Relaxed structures from a DFT study of HCl adsorbed on bare NiSi(010), in the setting Pnma, whose b is the shortest axis

They can include metastable forms and reference structures, such as a clean host or a free molecule. Learned potentials proposed many of the starting structures, and made any amorphous part.

A slab (ClHNi40Si40), relaxed in r2SCAN+rVV10 with the first 32 atoms held:
82
Lattice="10.1792 0 0 0 11.0949 0 0 0 24" pbc="T T F"
Si 4.181 0.468 5
Si 9.271 0.468 5
Si 1.636 2.305 5
Si 6.726 2.305 5
Ni 5.048 3.819 5
Ni 10.138 3.819 5
Ni 2.503 4.502 5
Ni 7.593 4.502 5
Si 4.181 6.016 5
Si 9.271 6.016 5
Si 1.636 7.853 5
Si 6.726 7.853 5
Ni 5.048 9.367 5
Ni 10.138 9.367 5
Ni 2.503 10.049 5
Ni 7.593 10.049 5
Ni 2.586 1.046 6.674
Ni 7.676 1.046 6.674
Ni 0.041 1.728 6.674
Ni 5.131 1.728 6.674
Si 3.453 3.242 6.674
Si 8.543 3.242 6.674
Si 0.908 5.079 6.674
Si 5.998 5.079 6.674
Ni 2.586 6.593 6.674
Ni 7.676 6.593 6.674
Ni 0.041 7.276 6.674
Ni 5.131 7.276 6.674
Si 3.453 8.79 6.674
Si 8.543 8.79 6.674
Si 0.908 10.627 6.674
Si 5.998 10.627 6.674
Si 9.282 5.84 8.188
Si 4.185 5.886 8.217
Si 1.637 8.017 8.208
Si 6.71 8.02 8.186
Ni 5.01 9.454 8.337
Si 4.188 0.564 8.441
Si 9.255 0.556 8.409
Si 1.616 2.214 8.407
Si 6.694 2.213 8.398
Ni 5.027 3.743 8.365
Ni 10.114 3.721 8.395
Ni 2.48 4.412 8.366
Ni 7.559 4.389 8.366
Ni 10.095 9.464 8.369
Ni 2.492 10.143 8.396
Ni 7.571 10.133 8.358
Ni 7.679 6.601 9.562
Ni 0.021 7.27 9.634
Ni 2.592 6.627 9.661
Ni 5.141 7.278 9.698
Si 0.887 5.179 9.912
Si 5.979 5.152 9.914
Si 3.46 8.725 9.957
Si 8.463 8.716 9.972
Ni 2.529 1.093 10.207
Ni 7.635 1.07 10.151
Ni 10.152 1.659 10.243
Si 3.526 3.291 10.167
Si 8.493 3.27 10.192
Si 0.934 10.545 10.167
Si 6.058 10.495 10.165
Ni 5.125 1.654 10.287
Ni 10.046 4.146 11.549
Ni 2.488 4.895 11.486
Ni 7.552 4.952 11.506
Si 6.815 7.318 11.531
Ni 10.111 8.928 11.519
Si 4.125 0.049 11.586
Si 1.578 2.749 11.564
Ni 5.003 4.166 11.605
Si 4.262 6.382 11.632
Si 9.385 6.383 11.58
Si 1.744 7.48 11.617
Ni 2.439 9.716 11.611
Si 9.157 11.05 11.573
Ni 5.02 8.866 11.662
Si 6.701 2.662 11.773
Ni 7.467 9.592 11.774
H 7.117 2.095 13.093
Cl 6.084 9.882 13.551

A slab (ClHNi40Si40), relaxed in r2SCAN+rVV10 with the first 32 atoms held:
82
Lattice="10.1792 0 0 0 11.0949 0 0 0 24" pbc="T T F"
Si 4.181 0.468 5
Si 9.271 0.468 5
Si 1.636 2.305 5
Si 6.726 2.305 5
Ni 5.048 3.819 5
Ni 10.138 3.819 5
Ni 2.503 4.502 5
Ni 7.593 4.502 5
Si 4.181 6.016 5
Si 9.271 6.016 5
Si 1.636 7.853 5
Si 6.726 7.853 5
Ni 5.048 9.367 5
Ni 10.138 9.367 5
Ni 2.503 10.049 5
Ni 7.593 10.049 5
Ni 2.586 1.046 6.674
Ni 7.676 1.046 6.674
Ni 0.041 1.728 6.674
Ni 5.131 1.728 6.674
Si 3.453 3.242 6.674
Si 8.543 3.242 6.674
Si 0.908 5.079 6.674
Si 5.998 5.079 6.674
Ni 2.586 6.593 6.674
Ni 7.676 6.593 6.674
Ni 0.041 7.276 6.674
Ni 5.131 7.276 6.674
Si 3.453 8.79 6.674
Si 8.543 8.79 6.674
Si 0.908 10.627 6.674
Si 5.998 10.627 6.674
Si 4.178 5.833 8.182
Si 9.267 5.835 8.184
Si 1.631 8.031 8.19
Si 6.723 8.031 8.191
Si 4.158 0.57 8.413
Si 9.247 0.569 8.41
Si 1.634 2.198 8.432
Si 6.726 2.196 8.435
Ni 5.033 3.715 8.365
Ni 10.121 3.717 8.367
Ni 2.469 4.394 8.356
Ni 7.559 4.396 8.354
Ni 5.012 9.483 8.381
Ni 10.099 9.481 8.376
Ni 2.478 10.152 8.391
Ni 7.569 10.152 8.382
Ni 2.579 6.602 9.606
Ni 7.669 6.605 9.61
Ni 0.036 7.249 9.594
Ni 5.129 7.245 9.593
Si 0.873 5.158 9.909
Si 5.964 5.154 9.908
Si 3.429 8.693 9.901
Si 8.517 8.704 9.906
Ni 0.008 1.702 10.178
Ni 5.096 1.692 10.19
Si 3.503 3.32 10.173
Si 8.591 3.325 10.169
Si 0.883 10.602 10.207
Si 6.013 10.592 10.206
Ni 2.553 1.1 10.281
Ni 7.651 1.105 10.283
Ni 2.47 4.951 11.505
Ni 7.559 4.952 11.508
Ni 5.015 8.924 11.469
Ni 10.098 8.917 11.483
Si 1.581 2.774 11.603
Si 6.685 2.769 11.608
Ni 4.982 4.203 11.617
Ni 10.065 4.21 11.617
Si 4.272 6.433 11.573
Si 9.359 6.44 11.575
Si 1.724 7.457 11.565
Si 6.814 7.459 11.569
Ni 2.424 9.694 11.554
Ni 7.531 9.689 11.584
Si 4.128 0.069 11.722
Si 9.233 0.092 11.765
H 9.625 0.651 13.097
Cl 4.505 0.732 13.667

A slab (ClHNi40Si40), relaxed in r2SCAN+rVV10 with the first 32 atoms held:
82
Lattice="10.1792 0 0 0 11.0949 0 0 0 24" pbc="T T F"
Si 4.181 0.468 5
Si 9.271 0.468 5
Si 1.636 2.305 5
Si 6.726 2.305 5
Ni 5.048 3.819 5
Ni 10.138 3.819 5
Ni 2.503 4.502 5
Ni 7.593 4.502 5
Si 4.181 6.016 5
Si 9.271 6.016 5
Si 1.636 7.853 5
Si 6.726 7.853 5
Ni 5.048 9.367 5
Ni 10.138 9.367 5
Ni 2.503 10.049 5
Ni 7.593 10.049 5
Ni 2.586 1.046 6.674
Ni 7.676 1.046 6.674
Ni 0.041 1.728 6.674
Ni 5.131 1.728 6.674
Si 3.453 3.242 6.674
Si 8.543 3.242 6.674
Si 0.908 5.079 6.674
Si 5.998 5.079 6.674
Ni 2.586 6.593 6.674
Ni 7.676 6.593 6.674
Ni 0.041 7.276 6.674
Ni 5.131 7.276 6.674
Si 3.453 8.79 6.674
Si 8.543 8.79 6.674
Si 0.908 10.627 6.674
Si 5.998 10.627 6.674
Si 4.178 5.838 8.184
Si 9.265 5.826 8.182
Si 1.634 8.035 8.188
Si 6.72 8.036 8.178
Si 4.169 0.581 8.437
Si 9.254 0.566 8.406
Si 1.624 2.202 8.42
Si 6.715 2.189 8.434
Ni 5.033 3.714 8.375
Ni 10.115 3.714 8.379
Ni 2.468 4.396 8.356
Ni 7.556 4.379 8.382
Ni 5.01 9.478 8.358
Ni 10.101 9.479 8.369
Ni 2.478 10.155 8.39
Ni 7.572 10.153 8.371
Ni 2.58 6.609 9.603
Ni 7.669 6.616 9.585
Ni 0.035 7.252 9.586
Ni 5.125 7.262 9.6
Si 0.876 5.167 9.905
Si 5.967 5.17 9.897
Si 3.422 8.705 9.906
Si 8.515 8.703 9.901
Ni 2.534 1.093 10.248
Ni 7.661 1.087 10.246
Ni -0.001 1.697 10.183
Si 3.507 3.305 10.169
Si 8.537 3.287 10.21
Si 0.873 10.579 10.205
Si 6.062 10.562 10.174
Ni 5.108 1.674 10.274
Ni 2.484 4.947 11.486
Ni 7.54 4.955 11.482
Ni 5.029 8.928 11.483
Ni 10.082 8.891 11.501
Si 4.13 0.004 11.592
Si 1.57 2.785 11.576
Ni 4.985 4.201 11.589
Ni 10.05 4.207 11.591
Si 4.278 6.431 11.575
Si 9.34 6.438 11.561
Si 6.818 7.43 11.574
Si 1.723 7.455 11.561
Ni 2.415 9.694 11.573
Ni 7.535 9.657 11.6
Si 6.67 2.698 11.745
Si 9.233 0.065 11.756
H 9.64 0.624 13.08
Cl 6.975 2.074 13.713

A slab (ClHNi40Si40), relaxed in r2SCAN+rVV10 with the first 32 atoms held:
82
Lattice="10.1792 0 0 0 11.0949 0 0 0 24" pbc="T T F"
Si 4.181 0.468 5
Si 9.271 0.468 5
Si 1.636 2.305 5
Si 6.726 2.305 5
Ni 5.048 3.819 5
Ni 10.138 3.819 5
Ni 2.503 4.502 5
Ni 7.593 4.502 5
Si 4.181 6.016 5
Si 9.271 6.016 5
Si 1.636 7.853 5
Si 6.726 7.853 5
Ni 5.048 9.367 5
Ni 10.138 9.367 5
Ni 2.503 10.049 5
Ni 7.593 10.049 5
Ni 2.586 1.046 6.674
Ni 7.676 1.046 6.674
Ni 0.041 1.728 6.674
Ni 5.131 1.728 6.674
Si 3.453 3.242 6.674
Si 8.543 3.242 6.674
Si 0.908 5.079 6.674
Si 5.998 5.079 6.674
Ni 2.586 6.593 6.674
Ni 7.676 6.593 6.674
Ni 0.041 7.276 6.674
Ni 5.131 7.276 6.674
Si 3.453 8.79 6.674
Si 8.543 8.79 6.674
Si 0.908 10.627 6.674
Si 5.998 10.627 6.674
Si 4.193 5.84 8.187
Si 9.275 5.887 8.218
Si 1.62 8.02 8.186
Si 6.728 8.017 8.208
Ni 10.1 9.455 8.339
Si 4.165 0.556 8.408
Si 9.278 0.564 8.441
Si 1.604 2.213 8.398
Si 6.706 2.216 8.406
Ni 5.025 3.722 8.395
Ni 10.117 3.744 8.364
Ni 2.47 4.389 8.366
Ni 7.57 4.413 8.366
Ni 5.006 9.464 8.369
Ni 2.481 10.133 8.357
Ni 7.582 10.143 8.395
Ni 2.59 6.6 9.56
Ni 5.111 7.27 9.633
Ni 7.682 6.628 9.663
Ni 0.052 7.28 9.701
Si 0.889 5.153 9.914
Si 5.978 5.18 9.912
Si 3.374 8.716 9.971
Si 8.551 8.727 9.96
Ni 2.546 1.072 10.151
Ni 7.618 1.092 10.205
Ni 5.061 1.66 10.241
Si 3.403 3.271 10.193
Si 8.616 3.29 10.167
Si 0.973 10.495 10.167
Si 6.024 10.545 10.166
Ni 0.037 1.654 10.286
Ni 4.957 4.148 11.549
Ni 7.578 4.894 11.486
Ni 2.462 4.953 11.506
Si 1.725 7.317 11.531
Ni 5.021 8.927 11.519
Si 9.211 0.053 11.585
Si 6.668 2.748 11.561
Ni 10.093 4.167 11.604
Si 4.295 6.385 11.58
Si 9.352 6.383 11.634
Si 6.835 7.482 11.618
Ni 7.527 9.718 11.612
Si 4.066 11.049 11.572
Ni 10.114 8.873 11.663
Si 1.61 2.661 11.773
Ni 2.381 9.586 11.778
H 2.019 2.095 13.094
Cl 1.004 9.89 13.551

A slab (ClHNi40Si40), relaxed in r2SCAN+rVV10 with the first 32 atoms held:
82
Lattice="10.1792 0 0 0 11.0949 0 0 0 24" pbc="T T F"
Si 4.181 0.468 5
Si 9.271 0.468 5
Si 1.636 2.305 5
Si 6.726 2.305 5
Ni 5.048 3.819 5
Ni 10.138 3.819 5
Ni 2.503 4.502 5
Ni 7.593 4.502 5
Si 4.181 6.016 5
Si 9.271 6.016 5
Si 1.636 7.853 5
Si 6.726 7.853 5
Ni 5.048 9.367 5
Ni 10.138 9.367 5
Ni 2.503 10.049 5
Ni 7.593 10.049 5
Ni 2.586 1.046 6.674
Ni 7.676 1.046 6.674
Ni 0.041 1.728 6.674
Ni 5.131 1.728 6.674
Si 3.453 3.242 6.674
Si 8.543 3.242 6.674
Si 0.908 5.079 6.674
Si 5.998 5.079 6.674
Ni 2.586 6.593 6.674
Ni 7.676 6.593 6.674
Ni 0.041 7.276 6.674
Ni 5.131 7.276 6.674
Si 3.453 8.79 6.674
Si 8.543 8.79 6.674
Si 0.908 10.627 6.674
Si 5.998 10.627 6.674
Si 4.175 5.826 8.182
Si 9.268 5.839 8.185
Si 1.63 8.035 8.178
Si 6.723 8.035 8.188
Si 4.164 0.566 8.406
Si 9.258 0.581 8.437
Si 1.627 2.19 8.434
Si 6.714 2.202 8.42
Ni 5.025 3.714 8.379
Ni 10.122 3.714 8.374
Ni 2.466 4.38 8.382
Ni 7.558 4.396 8.356
Ni 5.011 9.48 8.372
Ni 10.1 9.477 8.358
Ni 2.482 10.153 8.37
Ni 7.568 10.155 8.39
Ni 2.58 6.616 9.586
Ni 7.67 6.61 9.603
Ni 0.036 7.262 9.6
Ni 5.124 7.251 9.586
Si 0.877 5.169 9.897
Si 5.965 5.167 9.905
Si 3.425 8.703 9.901
Si 8.511 8.705 9.905
Ni 2.57 1.088 10.247
Ni 7.624 1.094 10.249
Ni 5.089 1.698 10.183
Si 3.445 3.287 10.212
Si 8.597 3.306 10.169
Si 0.972 10.563 10.173
Si 5.964 10.581 10.206
Ni 0.019 1.676 10.272
Ni 7.573 4.949 11.486
Ni 2.449 4.955 11.484
Ni 4.992 8.892 11.5
Ni 10.119 8.929 11.483
Si 9.22 0.005 11.592
Si 6.659 2.787 11.575
Ni 4.96 4.208 11.591
Ni 10.073 4.203 11.59
Si 4.248 6.439 11.561
Si 9.369 6.432 11.577
Si 1.728 7.431 11.575
Si 6.812 7.455 11.561
Ni 2.445 9.658 11.6
Ni 7.505 9.694 11.574
Si 1.578 2.697 11.749
Si 4.143 0.066 11.756
H 4.548 0.629 13.08
Cl 1.86 2.075 13.722

A slab (ClHNi40Si40), relaxed in r2SCAN+rVV10 with the first 32 atoms held:
82
Lattice="10.1792 0 0 0 11.0949 0 0 0 24" pbc="T T F"
Si 4.181 0.468 5
Si 9.271 0.468 5
Si 1.636 2.305 5
Si 6.726 2.305 5
Ni 5.048 3.819 5
Ni 10.138 3.819 5
Ni 2.503 4.502 5
Ni 7.593 4.502 5
Si 4.181 6.016 5
Si 9.271 6.016 5
Si 1.636 7.853 5
Si 6.726 7.853 5
Ni 5.048 9.367 5
Ni 10.138 9.367 5
Ni 2.503 10.049 5
Ni 7.593 10.049 5
Ni 2.586 1.046 6.674
Ni 7.676 1.046 6.674
Ni 0.041 1.728 6.674
Ni 5.131 1.728 6.674
Si 3.453 3.242 6.674
Si 8.543 3.242 6.674
Si 0.908 5.079 6.674
Si 5.998 5.079 6.674
Ni 2.586 6.593 6.674
Ni 7.676 6.593 6.674
Ni 0.041 7.276 6.674
Ni 5.131 7.276 6.674
Si 3.453 8.79 6.674
Si 8.543 8.79 6.674
Si 0.908 10.627 6.674
Si 5.998 10.627 6.674
Si 4.185 5.863 8.204
Si 9.27 5.856 8.202
Si 1.639 8.014 8.206
Si 6.717 8.009 8.206
Ni 2.473 4.414 8.341
Si 4.16 0.565 8.416
Si 9.264 0.564 8.422
Si 1.623 2.212 8.417
Si 6.712 2.212 8.417
Ni 5.031 3.733 8.374
Ni 10.119 3.728 8.37
Ni 7.562 4.408 8.357
Ni 5.006 9.463 8.368
Ni 10.114 9.464 8.371
Ni 2.483 10.138 8.366
Ni 7.578 10.14 8.365
Ni 2.587 6.61 9.64
Ni 7.673 6.609 9.649
Ni 0.041 7.251 9.643
Ni 5.113 7.268 9.66
Si 0.895 5.146 9.922
Si 5.97 5.163 9.923
Si 8.513 8.707 9.913
Si 3.388 8.732 9.974
Ni 2.549 1.112 10.231
Ni 7.636 1.098 10.23
Ni 0.009 1.671 10.241
Ni 5.085 1.685 10.223
Si 3.473 3.333 10.161
Si 8.581 3.314 10.168
Si 1.004 10.521 10.204
Si 6.047 10.551 10.154
Ni 2.467 4.948 11.548
Ni 7.556 4.93 11.528
Ni 10.094 8.923 11.513
Ni 5.024 8.951 11.525
Si 4.145 0.009 11.582
Si 9.226 0.006 11.591
Si 1.595 2.757 11.649
Si 6.678 2.754 11.624
Ni 4.972 4.174 11.604
Ni 10.067 4.178 11.61
Si 4.284 6.403 11.615
Si 9.356 6.401 11.6
Si 1.694 7.405 11.585
Si 6.818 7.462 11.605
Ni 7.522 9.685 11.61
Ni 2.432 9.636 11.768
Cl 1.848 10.214 14.134
H 2.986 10.588 14.608

A slab (ClHNi40Si40), relaxed in r2SCAN+rVV10 with the first 32 atoms held:
82
Lattice="10.1792 0 0 0 11.0949 0 0 0 24" pbc="T T F"
Si 4.181 0.468 5
Si 9.271 0.468 5
Si 1.636 2.305 5
Si 6.726 2.305 5
Ni 5.048 3.819 5
Ni 10.138 3.819 5
Ni 2.503 4.502 5
Ni 7.593 4.502 5
Si 4.181 6.016 5
Si 9.271 6.016 5
Si 1.636 7.853 5
Si 6.726 7.853 5
Ni 5.048 9.367 5
Ni 10.138 9.367 5
Ni 2.503 10.049 5
Ni 7.593 10.049 5
Ni 2.586 1.046 6.674
Ni 7.676 1.046 6.674
Ni 0.041 1.728 6.674
Ni 5.131 1.728 6.674
Si 3.453 3.242 6.674
Si 8.543 3.242 6.674
Si 0.908 5.079 6.674
Si 5.998 5.079 6.674
Ni 2.586 6.593 6.674
Ni 7.676 6.593 6.674
Ni 0.041 7.276 6.674
Ni 5.131 7.276 6.674
Si 3.453 8.79 6.674
Si 8.543 8.79 6.674
Si 0.908 10.627 6.674
Si 5.998 10.627 6.674
Si 4.18 5.857 8.202
Si 9.274 5.863 8.204
Si 1.627 8.009 8.206
Si 6.728 8.013 8.206
Ni 7.563 4.414 8.341
Si 4.175 0.564 8.422
Si 9.249 0.565 8.416
Si 1.623 2.212 8.417
Si 6.713 2.212 8.417
Ni 5.029 3.729 8.37
Ni 10.12 3.733 8.374
Ni 2.473 4.409 8.357
Ni 5.024 9.464 8.37
Ni 10.096 9.464 8.369
Ni 2.488 10.14 8.364
Ni 7.573 10.138 8.367
Ni 2.584 6.61 9.649
Ni 7.676 6.61 9.64
Ni 5.131 7.251 9.643
Ni 0.024 7.268 9.659
Si 5.984 5.145 9.922
Si 0.881 5.163 9.923
Si 3.424 8.708 9.913
Si 8.477 8.731 9.975
Ni 2.547 1.098 10.23
Ni 7.638 1.111 10.231
Ni 5.098 1.67 10.241
Ni 10.175 1.685 10.222
Si 3.492 3.314 10.168
Si 8.561 3.333 10.161
Si 6.092 10.521 10.203
Si 0.96 10.551 10.155
Ni 2.466 4.93 11.527
Ni 7.556 4.949 11.548
Ni 5.004 8.924 11.513
Ni 10.114 8.95 11.524
Si 4.138 0.007 11.594
Si 9.234 0.006 11.577
Si 1.589 2.754 11.623
Ni 4.978 4.178 11.611
Ni 10.062 4.173 11.602
Si 4.267 6.401 11.601
Si 9.374 6.402 11.614
Si 6.783 7.404 11.585
Si 1.73 7.462 11.606
Ni 2.434 9.685 11.61
Si 6.685 2.758 11.65
Ni 7.521 9.636 11.767
Cl 6.925 10.22 14.127
H 8.066 10.555 14.623

A slab (ClHNi40Si40), relaxed in r2SCAN+rVV10 with the first 32 atoms held:
82
Lattice="10.1792 0 0 0 11.0949 0 0 0 24" pbc="T T F"
Si 4.181 0.468 5
Si 9.271 0.468 5
Si 1.636 2.305 5
Si 6.726 2.305 5
Ni 5.048 3.819 5
Ni 10.138 3.819 5
Ni 2.503 4.502 5
Ni 7.593 4.502 5
Si 4.181 6.016 5
Si 9.271 6.016 5
Si 1.636 7.853 5
Si 6.726 7.853 5
Ni 5.048 9.367 5
Ni 10.138 9.367 5
Ni 2.503 10.049 5
Ni 7.593 10.049 5
Ni 2.586 1.046 6.674
Ni 7.676 1.046 6.674
Ni 0.041 1.728 6.674
Ni 5.131 1.728 6.674
Si 3.453 3.242 6.674
Si 8.543 3.242 6.674
Si 0.908 5.079 6.674
Si 5.998 5.079 6.674
Ni 2.586 6.593 6.674
Ni 7.676 6.593 6.674
Ni 0.041 7.276 6.674
Ni 5.131 7.276 6.674
Si 3.453 8.79 6.674
Si 8.543 8.79 6.674
Si 0.908 10.627 6.674
Si 5.998 10.627 6.674
Si 4.174 5.826 8.181
Si 9.268 5.842 8.187
Si 1.629 8.033 8.18
Si 6.726 8.037 8.188
Si 4.163 0.566 8.408
Si 9.261 0.583 8.441
Si 1.624 2.191 8.43
Si 6.714 2.204 8.418
Ni 5.023 3.715 8.385
Ni 10.122 3.717 8.37
Ni 2.465 4.38 8.377
Ni 7.558 4.397 8.361
Ni 5.013 9.482 8.378
Ni 10.1 9.475 8.351
Ni 2.482 10.15 8.376
Ni 7.573 10.157 8.379
Ni 2.578 6.611 9.586
Ni 7.672 6.615 9.606
Ni 0.035 7.262 9.608
Ni 5.126 7.252 9.584
Si 0.877 5.161 9.903
Si 5.968 5.172 9.904
Si 3.422 8.693 9.899
Si 8.514 8.715 9.908
Ni 2.568 1.074 10.233
Ni 7.632 1.095 10.242
Ni 5.084 1.69 10.192
Si 3.416 3.275 10.213
Si 8.62 3.311 10.17
Si 0.951 10.561 10.168
Si 5.997 10.574 10.207
Ni 0.023 1.672 10.281
Si 6.667 2.792 11.547
Ni 7.58 4.946 11.479
Ni 2.446 4.96 11.496
Ni 4.997 8.898 11.487
Ni 10.115 8.928 11.496
Si 9.23 0.02 11.626
Ni 4.953 4.193 11.571
Ni 10.083 4.202 11.608
Si 4.251 6.431 11.556
Si 9.373 6.43 11.583
Si 1.726 7.425 11.576
Si 6.816 7.459 11.565
Ni 2.433 9.656 11.587
Ni 7.522 9.691 11.595
Si 4.128 0.048 11.723
Si 1.59 2.681 11.784
H 1.94 2.135 13.13
Cl 4.569 0.696 13.659

A slab (ClHNi40Si40), relaxed in rev-vdW-DF2 with the first 32 atoms held:
82
Lattice="10.2708 0 0 0 11.1947 0 0 0 24.216" pbc="T T F"
Si 4.219 0.472 5.045
Si 9.354 0.472 5.045
Si 1.651 2.326 5.045
Si 6.787 2.326 5.045
Ni 5.093 3.853 5.045
Ni 10.229 3.853 5.045
Ni 2.526 4.543 5.045
Ni 7.661 4.543 5.045
Si 4.219 6.07 5.045
Si 9.354 6.07 5.045
Si 1.651 7.924 5.045
Si 6.787 7.924 5.045
Ni 5.093 9.451 5.045
Ni 10.229 9.451 5.045
Ni 2.526 10.139 5.045
Ni 7.661 10.139 5.045
Ni 2.609 1.055 6.734
Ni 7.745 1.055 6.734
Ni 0.041 1.744 6.734
Ni 5.177 1.744 6.734
Si 3.484 3.271 6.734
Si 8.62 3.271 6.734
Si 0.916 5.125 6.734
Si 6.052 5.125 6.734
Ni 2.609 6.652 6.734
Ni 7.745 6.652 6.734
Ni 0.041 7.341 6.734
Ni 5.177 7.341 6.734
Si 3.484 8.869 6.734
Si 8.62 8.869 6.734
Si 0.916 10.723 6.734
Si 6.052 10.723 6.734
Si 4.204 0.482 8.425
Si 9.324 0.48 8.416
Si 1.634 2.319 8.415
Si 6.767 2.311 8.426
Ni 5.08 3.839 8.415
Ni 10.216 3.846 8.412
Ni 2.51 4.529 8.417
Ni 7.646 4.531 8.406
Si 4.198 6.042 8.386
Si 9.337 6.049 8.392
Si 1.627 7.947 8.392
Si 6.772 7.952 8.392
Ni 5.082 9.467 8.425
Ni 10.204 9.464 8.421
Ni 2.512 10.153 8.408
Ni 7.645 10.151 8.409
Ni 2.596 6.671 10.046
Ni 7.735 6.674 10.036
Ni 0.021 7.33 10.05
Ni 5.162 7.319 10.028
Ni 2.594 1.076 10.118
Ni 7.736 1.08 10.14
Ni 0.027 1.727 10.094
Ni 5.169 1.712 10.134
Si 3.502 3.269 10.122
Si 8.633 3.288 10.117
Si 0.917 5.141 10.09
Si 6.063 5.137 10.084
Si 3.477 8.852 10.079
Si 8.604 8.878 10.122
Si 0.934 10.718 10.112
Si 6.103 10.701 10.147
Ni 2.492 4.582 11.64
Ni 5.05 9.388 11.627
Ni 10.204 9.416 11.647
Si 4.21 0.33 11.72
Si 9.381 0.355 11.721
Si 1.647 2.447 11.732
Si 6.795 2.47 11.736
Ni 5.057 3.906 11.654
Ni 10.189 3.901 11.658
Ni 7.63 4.599 11.653
Si 4.235 6.046 11.725
Si 9.375 6.051 11.74
Si 1.664 7.941 11.737
Si 6.78 7.905 11.731
Ni 2.481 10.086 11.658
Ni 7.623 10.069 11.762
Cl 7.03 10.671 14.356
H 8.157 11.17 14.767

A slab (ClHNi40Si40), relaxed in vdW-DF2 with the first 32 atoms held:
82
Lattice="10.5823 0 0 0 11.5342 0 0 0 24.9504" pbc="T T F"
Si 4.347 0.486 5.198
Si 9.638 0.486 5.198
Si 1.701 2.396 5.198
Si 6.992 2.396 5.198
Ni 5.248 3.97 5.198
Ni 10.54 3.97 5.198
Ni 2.602 4.68 5.198
Ni 7.894 4.68 5.198
Si 4.347 6.254 5.198
Si 9.638 6.254 5.198
Si 1.701 8.164 5.198
Si 6.992 8.164 5.198
Ni 5.248 9.738 5.198
Ni 10.54 9.738 5.198
Ni 2.602 10.447 5.198
Ni 7.894 10.447 5.198
Ni 2.688 1.087 6.938
Ni 7.98 1.087 6.938
Ni 0.043 1.796 6.938
Ni 5.334 1.796 6.938
Si 3.59 3.37 6.938
Si 8.881 3.37 6.938
Si 0.944 5.28 6.938
Si 6.236 5.28 6.938
Ni 2.688 6.854 6.938
Ni 7.98 6.854 6.938
Ni 0.043 7.564 6.938
Ni 5.334 7.564 6.938
Si 3.59 9.138 6.938
Si 8.881 9.138 6.938
Si 0.944 11.048 6.938
Si 6.236 11.048 6.938
Si 4.309 0.468 8.648
Si 9.599 0.468 8.648
Si 1.664 2.418 8.646
Si 6.955 2.416 8.649
Si 4.309 6.232 8.646
Si 9.601 6.231 8.645
Si 1.665 8.187 8.645
Si 6.955 8.186 8.645
Ni 5.251 4 8.667
Ni 10.542 4 8.663
Ni 2.605 4.65 8.664
Ni 7.896 4.649 8.665
Ni 5.251 9.769 8.667
Ni 10.541 9.768 8.664
Ni 2.605 10.419 8.664
Ni 7.897 10.419 8.665
Ni 2.65 1.139 10.38
Ni 7.945 1.143 10.389
Ni 0.008 1.744 10.378
Ni 5.297 1.744 10.387
Si 3.608 3.329 10.399
Si 8.907 3.333 10.399
Si 0.966 5.322 10.396
Si 6.255 5.326 10.396
Ni 2.653 6.906 10.375
Ni 7.945 6.905 10.375
Ni 0.009 7.51 10.373
Ni 5.298 7.514 10.375
Si 3.609 9.095 10.397
Si 8.902 9.091 10.394
Si 0.965 11.088 10.397
Si 6.26 11.09 10.398
Ni 5.222 4.002 11.925
Ni 10.517 4 11.93
Ni 2.579 4.658 11.928
Ni 7.873 4.665 11.924
Ni 5.231 9.763 11.928
Ni 10.515 9.757 11.924
Ni 2.574 10.415 11.928
Ni 7.873 10.415 11.924
Si 4.315 0.362 12.055
Si 9.623 0.363 12.063
Si 1.682 2.518 12.07
Si 6.974 2.532 12.058
Si 4.329 6.141 12.068
Si 9.625 6.143 12.07
Si 1.682 8.274 12.069
Si 6.975 8.275 12.068
H 6.264 10.858 14.342
Cl 6.715 11.441 15.414

A slab (ClHNi40Si40), relaxed in RPBE with the first 32 atoms held:
82
Lattice="10.3644 0 0 0 11.2968 0 0 0 24.4368" pbc="T T F"
Si 4.257 0.476 5.091
Si 9.44 0.476 5.091
Si 1.666 2.347 5.091
Si 6.848 2.347 5.091
Ni 5.14 3.889 5.091
Ni 10.322 3.889 5.091
Ni 2.549 4.584 5.091
Ni 7.731 4.584 5.091
Si 4.257 6.125 5.091
Si 9.44 6.125 5.091
Si 1.666 7.996 5.091
Si 6.848 7.996 5.091
Ni 5.14 9.537 5.091
Ni 10.322 9.537 5.091
Ni 2.549 10.232 5.091
Ni 7.731 10.232 5.091
Ni 2.633 1.065 6.795
Ni 7.816 1.065 6.795
Ni 0.042 1.759 6.795
Ni 5.224 1.759 6.795
Si 3.516 3.301 6.795
Si 8.699 3.301 6.795
Si 0.924 5.171 6.795
Si 6.107 5.171 6.795
Ni 2.633 6.713 6.795
Ni 7.816 6.713 6.795
Ni 0.042 7.408 6.795
Ni 5.224 7.408 6.795
Si 3.516 8.95 6.795
Si 8.699 8.95 6.795
Si 0.924 10.82 6.795
Si 6.107 10.82 6.795
Si 4.255 5.947 8.338
Si 9.437 5.948 8.339
Si 1.663 8.174 8.338
Si 6.846 8.174 8.339
Ni 5.118 3.786 8.529
Ni 10.3 3.786 8.53
Ni 2.512 4.474 8.507
Ni 7.695 4.474 8.508
Ni 5.104 9.648 8.509
Ni 10.286 9.647 8.507
Ni 2.526 10.335 8.53
Ni 7.709 10.335 8.528
Si 4.238 0.586 8.573
Si 9.42 0.587 8.574
Si 1.647 2.238 8.573
Si 6.83 2.237 8.574
Ni 2.627 6.734 9.789
Ni 7.81 6.735 9.79
Ni 0.036 7.388 9.789
Ni 5.218 7.387 9.789
Si 0.898 5.255 10.089
Si 6.081 5.254 10.089
Si 3.489 8.867 10.09
Si 8.671 8.868 10.088
Ni 2.579 1.122 10.432
Ni 7.763 1.121 10.434
Ni 5.171 1.703 10.432
Ni 10.353 1.702 10.434
Si 3.553 3.389 10.36
Si 8.735 3.389 10.361
Si 0.96 10.733 10.359
Si 6.146 10.731 10.362
Ni 2.51 5.052 11.736
Ni 7.692 5.052 11.737
Ni 5.101 9.07 11.736
Ni 10.282 9.068 11.737
Si 1.606 2.834 11.803
Si 6.789 2.833 11.804
Ni 5.063 4.285 11.825
Ni 10.245 4.286 11.825
Si 4.357 6.545 11.799
Si 9.539 6.546 11.799
Si 1.766 7.577 11.799
Si 6.946 7.575 11.8
Ni 2.47 9.837 11.825
Ni 7.656 9.834 11.829
Si 4.197 11.287 11.801
Si 9.381 11.286 11.806
H 9.652 9.449 14.68
Cl 9.656 9.465 15.976
